Relaxed structures: I41/a CaWO4(001) on R-3m KPrO2(10-14)

2 cells of CaWO4(001) on 2 of KPrO2(10-14), with [1-10] along [1-210]; the film is strained by +1.6% and −1.2% in the plane and −0.1% along its normal. The learned potential PET-MAD placed the film on the substrate, for up to three pairs of terminations. DFT then relaxed up to 6 Å on each side of the interface, with the rest of the substrate held and the rest of the film rigid, and the same atoms of each slab alone.

The interface (14 Ca, 14 K, 84 O, 14 Pr and 14 W atoms), relaxed in r2SCAN+rVV10:
140
Lattice="7.2941 0 0 0 7.5 0 0 0 50.4" pbc="T T F"
K 0.005 4.317 6.69
K 3.652 4.317 6.69
O 1.821 6.493 6.801
O 5.468 6.493 6.801
Pr 3.644 0.465 6.868
Pr 7.291 0.465 6.868
O 1.822 2.133 7.056
O 5.469 2.133 7.056
O 0.001 0.746 9.218
O 3.648 0.746 9.218
Pr 1.82 2.377 9.425
Pr 5.467 2.377 9.425
K 1.826 6.088 9.481
K 5.473 6.088 9.481
O 0 3.954 9.667
O 3.647 3.954 9.667
O 1.823 2.56 11.92
O 5.471 2.56 11.92
K 0 0.406 12.109
K 3.647 0.406 12.109
Pr 0 4.156 12.109
Pr 3.647 4.156 12.109
O 1.823 5.753 12.298
O 5.471 5.753 12.298
O 0 4.333 14.534
O 3.647 4.333 14.534
K 1.823 2.18 14.723
K 5.471 2.18 14.723
Pr 1.823 5.93 14.723
Pr 5.471 5.93 14.723
O 0 0.026 14.912
O 3.647 0.026 14.912
O 1.823 6.107 17.147
O 5.471 6.107 17.147
Pr 0 0.203 17.336
Pr 3.647 0.203 17.336
K 0 3.953 17.336
K 3.647 3.953 17.336
O 1.823 1.8 17.525
O 5.471 1.8 17.525
O 3.652 0.363 19.768
O 7.289 0.358 19.759
K 5.46 5.676 19.819
K 1.847 5.741 19.942
Pr 5.472 1.916 19.997
Pr 1.821 1.961 19.972
O 3.644 3.532 20.186
O 7.279 3.584 20.165
O 1.744 2.211 22.256
O 5.4 5.271 22.273
O 5.499 2.121 22.541
Pr 7.228 3.821 22.505
Pr 3.67 3.74 22.565
K 3.82 7.43 22.679
K 0.156 7.49 22.66
O 1.809 5.196 23.293
O 2.077 0.284 24.772
O 5.672 4.117 24.789
O 5.937 7.023 24.796
O 2.835 3.015 24.879
Ca 2.083 5.433 25.505
Ca 5.697 1.817 25.67
W 2.224 1.67 25.845
W 5.774 5.574 25.802
O 0.569 2.146 26.444
O 4.192 5.766 26.635
O 0.016 5.284 26.711
O 3.706 1.355 26.838
O 6.121 0.136 27.504
O 5.402 3.34 27.524
O 2.481 3.803 27.54
O 1.728 7.202 27.474
Ca 0.289 3.595 28.449
W 3.94 3.553 28.539
W 0.276 7.337 28.507
Ca 3.929 7.293 28.511
O 0.572 1.335 29.445
O 3.655 2.087 29.531
O 4.225 5.056 29.477
O 7.293 5.843 29.468
O 5.461 0.226 30.289
O 6.043 3.175 30.293
O 1.814 3.976 30.289
O 2.396 6.925 30.293
Ca 2.102 1.699 31.302
W 5.75 1.699 31.267
W 2.103 5.449 31.267
Ca 5.75 5.449 31.302
O 7.184 1.393 32.283
O 4.317 1.993 32.289
O 3.537 5.143 32.283
O 0.67 5.743 32.289
O 2.496 0.118 33.11
O 1.712 3.268 33.118
O 6.143 3.868 33.11
O 5.359 7.018 33.118
W 0.279 3.574 34.135
Ca 3.927 3.574 34.098
Ca 0.28 7.324 34.098
W 3.926 7.324 34.135
O 4.22 1.301 35.106
O 7.284 2.099 35.111
O 0.573 5.051 35.106
O 3.637 5.849 35.111
O 1.814 0.226 35.91
O 2.396 3.175 35.914
O 5.461 3.976 35.91
O 6.043 6.925 35.914
W 2.103 1.699 36.888
Ca 5.75 1.699 36.923
Ca 2.102 5.449 36.923
W 5.75 5.449 36.888
O 3.537 1.393 37.904
O 0.67 1.993 37.911
O 7.184 5.143 37.904
O 4.317 5.743 37.911
O 6.133 0.138 38.781
O 5.367 3.253 38.784
O 2.486 3.888 38.781
O 1.72 7.003 38.784
Ca 0.279 3.571 39.764
W 3.926 3.571 39.782
W 0.279 7.321 39.782
Ca 3.926 7.321 39.764
O 0.551 1.34 40.704
O 3.652 2.052 40.702
O 4.198 5.09 40.704
O 0.005 5.802 40.702
O 5.495 0.121 41.612
O 6.001 3.271 41.61
O 1.848 3.871 41.612
O 2.354 7.021 41.61
Ca 2.098 1.695 42.481
W 5.745 1.696 42.493
W 2.098 5.446 42.493
Ca 5.745 5.445 42.481
O 7.185 1.521 43.491
O 4.304 1.877 43.489
O 3.538 5.271 43.491
O 0.656 5.627 43.489

The strained slab of I41/a CaWO4(001) alone (14 Ca, 56 O and 14 W atoms), relaxed in r2SCAN+rVV10:
84
Lattice="7.2941 0 0 0 7.5 0 0 0 32" pbc="T T F"
O 1.877 0.292 6.627
O 2.296 3.173 6.625
O 5.524 4.042 6.627
O 5.943 6.923 6.625
W 2.087 1.733 7.618
Ca 5.734 1.733 7.638
Ca 2.087 5.483 7.638
W 5.734 5.483 7.618
O 3.63 1.442 8.531
O 0.544 2.024 8.532
O 7.278 5.192 8.531
O 4.191 5.774 8.532
O 6.097 0.129 9.419
O 5.373 3.337 9.419
O 2.45 3.879 9.419
O 1.726 7.087 9.419
Ca 0.265 3.609 10.362
W 3.912 3.609 10.415
W 0.265 7.359 10.415
Ca 3.912 7.359 10.362
O 0.569 1.347 11.367
O 3.613 2.123 11.37
O 4.216 5.096 11.367
O 7.26 5.873 11.37
O 5.448 0.26 12.192
O 6.029 3.209 12.196
O 1.801 4.01 12.192
O 2.382 6.959 12.196
Ca 2.089 1.733 13.205
W 5.737 1.733 13.17
W 2.09 5.483 13.17
Ca 5.736 5.483 13.205
O 7.171 1.427 14.186
O 4.304 2.027 14.193
O 3.524 5.177 14.186
O 0.657 5.777 14.193
O 2.482 0.152 15.013
O 1.699 3.302 15.021
O 6.13 3.902 15.013
O 5.346 7.052 15.021
W 0.266 3.608 16.038
Ca 3.914 3.608 16.001
Ca 0.267 7.358 16.001
W 3.913 7.358 16.038
O 4.206 1.335 17.009
O 7.271 2.133 17.014
O 0.559 5.085 17.009
O 3.624 5.883 17.014
O 1.801 0.26 17.814
O 2.382 3.209 17.818
O 5.448 4.01 17.814
O 6.029 6.959 17.818
W 2.09 1.733 18.791
Ca 5.736 1.733 18.826
Ca 2.089 5.483 18.826
W 5.737 5.483 18.791
O 3.524 1.427 19.807
O 0.657 2.027 19.814
O 7.171 5.177 19.807
O 4.304 5.777 19.814
O 6.119 0.172 20.684
O 5.354 3.287 20.687
O 2.472 3.922 20.684
O 1.707 7.037 20.687
Ca 0.265 3.605 21.667
W 3.912 3.605 21.685
W 0.265 7.355 21.685
Ca 3.912 7.355 21.667
O 0.538 1.374 22.607
O 3.639 2.086 22.605
O 4.185 5.124 22.607
O 7.286 5.836 22.605
O 5.482 0.155 23.515
O 5.988 3.304 23.513
O 1.835 3.905 23.515
O 2.341 7.054 23.513
Ca 2.085 1.729 24.385
W 5.731 1.73 24.396
W 2.084 5.48 24.396
Ca 5.732 5.479 24.385
O 7.172 1.555 25.394
O 4.29 1.911 25.392
O 3.525 5.305 25.394
O 0.643 5.661 25.392
